Relaxed structures from a DFT study of the reaction O-H* + HfCl4 → O-HfCl3* + HCl (first ligand exchange) on hydroxylated monoclinic HfO2(-111), with 2.3 terminal OH and 2.3 bridging OH per nm²

They can include metastable forms and reference structures, such as a clean host or a free molecule. Learned potentials proposed many of the starting structures, and made any amorphous part.

A slab (Cl3H11Hf37O78), relaxed in r2SCAN+rVV10 with the first 45 atoms held:
129
Lattice="11.8704 0 0 -4.9449 11.0328 0 0 0 27.5" pbc="T T F"
H 5.751 0.775 6.004
H 0.148 4.439 6
H 6.411 8.122 6.001
O 6.536 0.742 6.556
O 0.933 4.409 6.553
O 7.196 8.091 6.554
H 7.313 2.317 6.789
H 1.708 5.995 6.787
H -3.897 9.674 6.787
O 7.827 3.063 7.194
O 2.221 6.74 7.193
O -3.384 10.418 7.194
O 10.59 0.437 7.717
O 4.985 4.115 7.717
O -0.62 7.793 7.717
O 4.18 0.523 7.891
O -1.425 4.201 7.891
O 4.84 7.878 7.891
O 1.743 1.992 8.309
Hf 9.5 2.307 8.263
O 8.008 5.67 8.308
Hf 3.895 5.984 8.263
O 2.403 9.348 8.307
Hf -1.71 9.662 8.263
Hf 6.26 0.164 8.485
O 8.253 0.694 8.528
Hf 3.756 2.563 8.468
Hf 0.655 3.841 8.484
O 2.648 4.372 8.528
Hf -1.849 6.241 8.467
Hf 6.92 7.519 8.484
O -2.957 8.05 8.527
Hf 4.416 9.918 8.467
Hf 0.508 0.409 8.787
Hf 6.774 4.087 8.787
Hf 1.168 7.764 8.787
O 5.817 2.115 9.188
O 0.213 5.793 9.187
O 6.478 9.47 9.187
O -0.555 2.245 9.378
O 5.71 5.923 9.378
O 0.105 9.6 9.378
O 8.502 3.201 9.728
O 2.897 6.879 9.728
O -2.708 10.556 9.728
O 3.711 2.784 10.449
O -1.897 6.455 10.427
O 4.351 10.121 10.431
O 6.612 0.165 10.798
O 1.026 3.827 10.803
O 7.271 7.498 10.77
O 0.2 0.302 10.935
O 6.47 3.969 10.946
O 0.869 7.664 10.942
Hf 5.471 1.991 11.323
Hf -0.099 5.656 11.292
Hf 6.15 9.324 11.286
Hf -0.267 2.284 11.533
Hf 5.996 5.954 11.547
O 4.214 0.41 11.598
O -1.385 4.096 11.569
O 4.881 7.767 11.603
Hf 0.397 9.644 11.562
O 9.614 1.685 11.685
Hf 8.518 3.508 11.736
O 4.029 5.353 11.711
O -1.572 9.037 11.702
Hf -2.704 10.844 11.746
Hf 2.903 7.184 11.766
Hf 8.359 0.106 11.98
Hf 2.78 3.788 12.032
Hf -2.85 7.473 11.969
O 8.034 5.478 12.333
O 1.771 1.788 12.353
O 2.421 9.162 12.375
O 1.638 5.641 12.508
O -3.984 9.292 12.474
O 7.229 1.95 12.554
O -1.061 6.668 12.835
O 5.202 10.353 12.834
O 4.564 2.922 12.941
O -0.273 2.588 13.548
O 5.994 6.247 13.569
O 0.42 10.008 13.601
O 8.853 3.558 13.886
O 3.199 7.231 13.934
O -2.453 10.826 13.899
O 8.04 0.009 14.098
O 2.423 3.696 14.105
O -3.19 7.328 14.061
Hf 1.448 1.686 14.477
Hf 7.739 5.385 14.49
Hf 2.112 9.085 14.578
Hf 7.681 1.981 14.705
O 0.008 5.089 14.731
O 6.25 8.748 14.705
Hf 1.998 5.63 14.809
Hf -1.111 6.881 14.793
Hf -3.648 9.263 14.791
Hf 5.164 10.563 14.792
O 6.536 3.772 14.863
O 0.23 0.096 14.988
Hf 4.498 3.265 14.969
Hf -1.225 3.51 15.031
Hf 5.002 7.161 15.037
O 0.894 7.475 14.996
Hf -0.716 10.756 15.06
O 5.702 1.39 15.266
O 9.695 1.587 15.329
O -1.546 8.883 15.316
O 3.258 1.64 15.362
O 4.069 5.284 15.402
O -2.335 5.342 15.564
O 3.941 9.039 15.583
O 0.426 2.723 16.081
O 6.692 6.387 16.08
O 1.166 10.117 16.154
H 0.952 3.467 16.489
H 7.209 7.11 16.52
O 1.713 5.003 16.719
O -3.896 8.697 16.711
O 7.693 1.762 16.843
H 8.558 1.645 17.248
Hf 6.026 0.685 17.342
H 2.469 4.938 17.31
H -3.159 8.764 17.325
Cl 4.932 2.997 17.647
Cl -1.256 10.887 17.689
Cl 7.055 0.005 19.344
